Relaxed structures: P63mc MgTe(11-20) on Cmcm La3TaO7(100)

1 cell of MgTe(11-20) on 1 of La3TaO7(100), with [0001] along [010]; the film is strained by +1.2% and −1.8% in the plane and +0.4% along its normal. The learned potential PET-MAD placed the film on the substrate, for up to three pairs of terminations. DFT then relaxed up to 6 Å on each side of the interface, with the rest of the substrate held and the rest of the film rigid, and the same atoms of each slab alone.

The interface (24 La, 16 Mg, 56 O, 8 Ta and 16 Te atoms), relaxed in r2SCAN+rVV10:
120
Lattice="7.5291 0 0 0 7.7489 0 0 0 53.76" pbc="T T F"
La 6.269 1.939 7.143
La 1.255 5.812 7.14
O 4.249 1.937 7.741
O 3.27 5.81 7.743
O 1.351 0.164 8.038
O 1.344 3.712 8.034
O 6.177 4.042 8.039
O 6.182 7.585 8.032
La 3.759 3.874 9.121
La 3.766 7.748 9.117
Ta 0.001 0.001 9.493
O 7.055 1.938 9.478
Ta 7.528 3.874 9.493
O 0.473 5.813 9.471
O 3.924 1.936 10.681
O 3.607 5.812 10.683
O 1.399 0.277 10.819
O 1.405 3.6 10.814
O 6.13 4.15 10.82
O 6.126 7.472 10.814
La 5.926 1.936 11.902
La 1.604 5.811 11.903
La 2.258 1.937 12.391
La 5.271 5.812 12.391
O 5.162 0.267 13.533
O 0.193 1.937 13.474
O 5.162 3.608 13.533
O 2.367 4.141 13.533
O 7.337 5.812 13.474
O 2.367 7.482 13.533
La 0 0 14.924
Ta 3.765 0 14.924
O 3.276 1.937 14.924
La 0 3.875 14.924
Ta 3.765 3.875 14.924
O 4.253 5.812 14.924
O 5.162 0.267 16.315
O 5.162 3.608 16.315
O 2.367 4.141 16.315
O 2.367 7.482 16.315
O 0.193 1.937 16.374
O 7.337 5.812 16.374
La 2.258 1.937 17.457
La 5.271 5.812 17.457
La 6.022 1.937 17.976
La 1.507 5.812 17.976
O 1.397 0.267 19.118
O 3.957 1.937 19.059
O 1.397 3.608 19.118
O 6.132 4.141 19.118
O 3.572 5.812 19.059
O 6.132 7.482 19.118
Ta 0 0 20.509
La 3.765 0 20.509
O 7.041 1.937 20.509
Ta 0 3.875 20.509
La 3.765 3.875 20.509
O 0.488 5.812 20.509
O 1.397 0.267 21.901
O 1.397 3.608 21.901
O 6.132 4.141 21.901
O 6.132 7.482 21.901
O 3.957 1.937 21.959
O 3.572 5.812 21.959
La 6.022 1.937 23.043
La 1.507 5.812 23.043
La 2.204 1.932 23.534
La 5.272 5.827 23.567
O 2.626 7.393 24.497
O 2.46 4.193 24.602
O 0.197 1.928 24.714
O 5.247 3.699 24.73
O 7.382 5.824 24.704
O 5.315 0.2 24.82
O 3.429 1.932 25.819
Ta 3.72 3.853 26.031
Ta 3.731 7.743 26.033
La 7.487 3.922 26.184
La 7.425 7.695 26.218
O 4.137 5.806 26.278
O 2.171 0.052 27.197
O 2.264 3.841 27.344
O 5.104 3.589 27.486
O 4.987 0.259 27.636
O 6.951 5.786 27.594
O 0.017 1.946 27.735
Mg 5.736 1.927 28.321
La 2.09 1.887 28.573
La 5.101 5.738 28.604
Te 1.599 6.867 30.413
Te 4.802 2.519 30.77
Mg 3.184 0.615 32.018
Te 1.367 3.209 32.753
Mg 0.533 5.928 32.757
Te 5.215 6.37 32.781
Mg 4.051 3.877 33.06
Mg 0.508 2.183 35.145
Te 5.211 2.301 35.127
Te 1.51 7.284 35.085
Mg 4.342 7.403 35.229
Te 1.506 3.464 37.452
Mg 4.306 3.465 37.451
Mg 0.542 6.069 37.453
Te 5.271 6.071 37.452
Mg 0.542 2.195 39.738
Te 5.271 2.197 39.737
Te 1.506 7.338 39.737
Mg 4.306 7.34 39.736
Te 1.506 3.464 42.023
Mg 4.306 3.465 42.022
Mg 0.542 6.069 42.024
Te 5.271 6.071 42.023
Te 5.285 2.223 44.309
Te 1.517 7.318 44.306
Mg 0.586 2.211 44.38
Mg 4.348 7.33 44.375
Mg 3.958 3.926 46.05
Mg 0.189 5.62 46.052
Te 1.413 3.313 46.772
Te 5.174 6.234 46.77

The strained slab of P63mc MgTe(11-20) alone (16 Mg and 16 Te atoms), relaxed in r2SCAN+rVV10:
32
Lattice="7.5291 0 0 0 7.7489 0 0 0 30.24" pbc="T T F"
Te 4.974 2.412 6.94
Te 1.211 7.243 6.941
Mg 3.746 0.114 7.681
Mg 7.508 1.793 7.682
Mg 4.138 3.529 9.321
Mg 0.375 6.121 9.318
Te 1.311 3.485 9.43
Te 5.077 6.166 9.426
Mg 0.352 2.233 11.731
Te 5.081 2.272 11.667
Te 1.315 7.37 11.668
Mg 4.114 7.409 11.731
Te 1.344 3.518 13.98
Mg 4.143 3.52 13.979
Mg 0.379 6.124 13.981
Te 5.109 6.126 13.979
Mg 0.379 2.249 16.266
Te 5.109 2.251 16.265
Te 1.344 7.393 16.265
Mg 4.143 7.395 16.264
Mg 4.143 3.52 18.55
Te 1.344 3.518 18.551
Mg 0.379 6.124 18.552
Te 5.109 6.126 18.551
Te 5.122 2.277 20.837
Te 1.355 7.372 20.834
Mg 0.424 2.266 20.908
Mg 4.185 7.385 20.903
Mg 3.796 3.981 22.578
Mg 0.026 5.675 22.58
Te 1.251 3.367 23.3
Te 5.012 6.289 23.298
